Relaxed structures from a DFT study of these cases:
- a layer of atomic H on the stepped Ir(211) surface; 9.6 H atoms/nm²
- subsurface interstitial H under the stepped Ir(211) surface
- inward diffusion of H at the stepped Ir(211) surface
- outward diffusion of H at the stepped Ir(211) surface
- the transition state for diffusion of H into the stepped Ir(211) surface

They can include metastable forms, forms that only their symmetry keeps from distorting, and reference structures, such as a clean host or a free molecule. Many lattices were held, and may come from another functional. Learned potentials proposed many of the starting structures, and made any amorphous part.

A slab (7 H and 56 Ir atoms), relaxed in rev-vdW-DF2 with the first 16 atoms held:
63
Lattice="8.6346 0 0 -1.7269 8.4602 0 0 0 23.7" pbc="T T F"
Ir 4.317 1.762 5.5
Ir 6.044 3.878 5.5
Ir -0.864 5.993 5.5
Ir 0.864 8.108 5.5
Ir 6.908 1.41 6.288
Ir 0 3.525 6.288
Ir 1.727 5.64 6.288
Ir 3.454 7.755 6.288
Ir 0.864 1.058 7.076
Ir 2.59 3.173 7.076
Ir 4.317 5.288 7.076
Ir 6.044 7.403 7.076
Ir 3.454 0.705 7.865
Ir 5.181 2.82 7.865
Ir 6.908 4.935 7.865
Ir 0 7.05 7.865
Ir 6.063 0.338 8.624
Ir 7.792 2.451 8.626
Ir 0.884 4.566 8.624
Ir 2.609 6.683 8.625
Ir 1.737 2.103 9.428
Ir 3.466 4.221 9.427
Ir 5.195 6.337 9.423
Ir -1.715 8.449 9.425
Ir 4.324 1.757 10.208
Ir 6.051 3.871 10.205
Ir -0.853 5.986 10.202
Ir 0.871 8.102 10.206
Ir 6.913 1.408 10.97
Ir 0.006 3.52 10.974
Ir 1.732 5.635 10.971
Ir 3.459 7.751 10.968
Ir 0.862 1.057 11.787
Ir 2.587 3.169 11.78
Ir 4.305 5.302 11.756
Ir 6.047 7.407 11.772
Ir 5.179 2.811 12.546
Ir 6.932 4.938 12.539
Ir -0.002 7.047 12.549
Ir 3.447 0.71 12.558
Ir 6.074 0.33 13.336
Ir 7.806 2.44 13.339
Ir 0.892 4.562 13.346
Ir 2.61 6.683 13.343
H 5.064 4.727 13.748
Ir 1.764 2.071 14.197
Ir 3.428 4.172 14.235
Ir 5.223 6.423 14.233
Ir -1.694 8.442 14.173
Ir 4.33 1.74 14.871
Ir 6.099 3.84 14.929
Ir -0.862 6.001 14.87
Ir 0.857 8.097 14.861
Ir 6.861 1.427 15.629
Ir 3.402 7.807 15.634
Ir -0.038 3.551 15.655
Ir 1.677 5.693 15.657
H 1.345 2.431 15.896
H 3.038 4.536 15.925
H 6.344 0.096 16.74
H 7.939 2.307 16.786
H 0.912 4.54 16.826
H 2.728 6.611 16.803

A slab (7 H and 56 Ir atoms), relaxed in rev-vdW-DF2 with the first 16 atoms held:
63
Lattice="8.6346 0 0 -1.7269 8.4602 0 0 0 23.7" pbc="T T F"
Ir 4.317 1.762 5.5
Ir 6.044 3.878 5.5
Ir -0.864 5.993 5.5
Ir 0.864 8.108 5.5
Ir 6.908 1.41 6.288
Ir 0 3.525 6.288
Ir 1.727 5.64 6.288
Ir 3.454 7.755 6.288
Ir 0.864 1.058 7.076
Ir 2.59 3.173 7.076
Ir 4.317 5.288 7.076
Ir 6.044 7.403 7.076
Ir 3.454 0.705 7.865
Ir 5.181 2.82 7.865
Ir 6.908 4.935 7.865
Ir 0 7.05 7.865
Ir 6.064 0.336 8.627
Ir 7.791 2.453 8.627
Ir 0.885 4.565 8.625
Ir 2.609 6.681 8.627
Ir 1.739 2.102 9.426
Ir 3.469 4.221 9.426
Ir 5.195 6.336 9.425
Ir -1.715 8.448 9.426
Ir 4.325 1.756 10.207
Ir 6.053 3.873 10.208
Ir -0.853 5.984 10.203
Ir 0.87 8.1 10.208
Ir 6.915 1.406 10.969
Ir 0.005 3.517 10.972
Ir 1.735 5.637 10.972
Ir 3.46 7.749 10.969
Ir 0.861 1.059 11.782
Ir 2.602 3.163 11.781
Ir 4.315 5.289 11.782
Ir 6.039 7.407 11.776
Ir 3.447 0.704 12.552
Ir 5.18 2.827 12.552
Ir 6.909 4.94 12.552
Ir -0.005 7.047 12.552
Ir 6.069 0.333 13.339
Ir 7.796 2.45 13.34
Ir 0.914 4.541 13.302
Ir 2.612 6.677 13.34
Ir 1.775 2.069 14.19
Ir 3.508 4.192 14.19
Ir 5.187 6.331 14.168
Ir -1.712 8.457 14.168
Ir 4.336 1.747 14.854
Ir 6.067 3.888 14.864
Ir -0.976 6.084 14.875
Ir 0.858 8.083 14.863
H 0.393 4.967 15.02
Ir 6.844 1.438 15.622
Ir 3.414 7.811 15.622
Ir -0.03 3.417 15.741
Ir 1.827 5.691 15.741
H 1.377 2.36 15.923
H 3.144 4.524 15.923
H 6.355 0.099 16.72
H 1.071 4.413 16.826
H 7.94 2.228 16.86
H 2.859 6.58 16.86

A slab (7 H and 56 Ir atoms), relaxed in rev-vdW-DF2 with the first 16 atoms held:
63
Lattice="8.6346 0 0 -1.7269 8.4602 0 0 0 23.7" pbc="T T F"
Ir 4.317 1.762 5.5
Ir 6.044 3.878 5.5
Ir -0.864 5.993 5.5
Ir 0.864 8.108 5.5
Ir 6.908 1.41 6.288
Ir 0 3.525 6.288
Ir 1.727 5.64 6.288
Ir 3.454 7.755 6.288
Ir 0.864 1.058 7.076
Ir 2.59 3.173 7.076
Ir 4.317 5.288 7.076
Ir 6.044 7.403 7.076
Ir 3.454 0.705 7.865
Ir 5.181 2.82 7.865
Ir 6.908 4.935 7.865
Ir 0 7.05 7.865
Ir 6.063 0.336 8.625
Ir 7.792 2.452 8.626
Ir 0.885 4.566 8.626
Ir 2.61 6.681 8.625
Ir 1.739 2.104 9.428
Ir 3.467 4.221 9.427
Ir 5.195 6.335 9.425
Ir -1.714 8.447 9.424
Ir 4.325 1.757 10.207
Ir 6.051 3.87 10.205
Ir -0.853 5.984 10.204
Ir 0.873 8.101 10.207
Ir 6.914 1.406 10.967
Ir 0.008 3.52 10.972
Ir 1.735 5.634 10.973
Ir 3.46 7.749 10.968
Ir 0.86 1.056 11.783
Ir 2.59 3.172 11.781
Ir 4.318 5.291 11.781
Ir 6.044 7.404 11.777
Ir 5.177 2.827 12.549
Ir 6.915 4.939 12.548
Ir 3.446 0.703 12.555
Ir -0.001 7.048 12.555
Ir 6.074 0.326 13.331
Ir 7.799 2.447 13.337
Ir 0.892 4.563 13.346
Ir 2.617 6.673 13.344
Ir 1.767 2.083 14.184
Ir 3.496 4.2 14.173
Ir 5.207 6.33 14.168
Ir -1.714 8.443 14.165
Ir 4.339 1.755 14.857
Ir 6.051 3.879 14.856
Ir -0.904 5.986 14.869
Ir 0.867 8.133 14.868
Ir 6.854 1.443 15.617
Ir -0.051 3.538 15.646
Ir 3.436 7.805 15.619
Ir 1.723 5.658 15.69
H 1.339 2.429 15.881
H 3.049 4.535 15.899
H 0.352 6.788 16.154
H 6.388 0.085 16.714
H 7.917 2.315 16.789
H 0.984 4.473 16.815
H 2.832 6.543 16.783

A slab (7 H and 56 Ir atoms), relaxed in rev-vdW-DF2 with the first 16 atoms held:
63
Lattice="8.6346 0 0 -1.7269 8.4602 0 0 0 23.7" pbc="T T F"
Ir 4.317 1.762 5.5
Ir 6.044 3.878 5.5
Ir -0.864 5.993 5.5
Ir 0.864 8.108 5.5
Ir 6.908 1.41 6.288
Ir 0 3.525 6.288
Ir 1.727 5.64 6.288
Ir 3.454 7.755 6.288
Ir 0.864 1.058 7.076
Ir 2.59 3.173 7.076
Ir 4.317 5.288 7.076
Ir 6.044 7.403 7.076
Ir 3.454 0.705 7.865
Ir 5.181 2.82 7.865
Ir 6.908 4.935 7.865
Ir 0 7.05 7.865
Ir 6.064 0.337 8.625
Ir 7.791 2.452 8.626
Ir 0.883 4.566 8.626
Ir 2.61 6.681 8.625
Ir 1.738 2.104 9.428
Ir 3.465 4.22 9.425
Ir 5.196 6.335 9.423
Ir -1.713 8.449 9.42
Ir 4.325 1.755 10.207
Ir 6.051 3.871 10.209
Ir -0.854 5.985 10.206
Ir 0.873 8.103 10.205
Ir 6.914 1.404 10.967
Ir 0.007 3.519 10.975
Ir 1.734 5.635 10.971
Ir 3.46 7.749 10.966
Ir 0.862 1.053 11.78
Ir 2.591 3.171 11.782
Ir 4.318 5.29 11.784
Ir 6.044 7.402 11.777
Ir -0.004 7.045 12.547
Ir 3.445 0.708 12.554
Ir 5.179 2.829 12.552
Ir 6.909 4.935 12.553
Ir 6.076 0.324 13.331
Ir 7.8 2.445 13.337
Ir 0.888 4.559 13.34
Ir 2.619 6.676 13.338
Ir 1.765 2.077 14.192
Ir 3.486 4.191 14.176
Ir 5.185 6.349 14.185
Ir -1.702 8.448 14.162
Ir 4.331 1.75 14.858
Ir 6.048 3.855 14.885
Ir -0.846 6.008 14.887
Ir 0.858 8.097 14.857
Ir 6.853 1.435 15.618
Ir -0.031 3.538 15.648
H 6.025 5.644 15.64
Ir 1.69 5.682 15.642
Ir 3.4 7.811 15.625
H 1.351 2.447 15.902
H 3.05 4.54 15.878
H 6.36 0.09 16.718
H 7.933 2.306 16.778
H 0.929 4.528 16.811
H 2.756 6.587 16.785
